Relaxed crystal structures

Fe2MnGe (Fm-3m), relaxed in revTPSS:
{"group": "Fm-3m", "cell": {"a": 5.626}, "sites": [["Ge", "4a", 0, 0, 0], ["Mn", "4b", 0.5, 0.5, 0.5], ["Fe", "8c", 0.25, 0.25, 0.25]]}
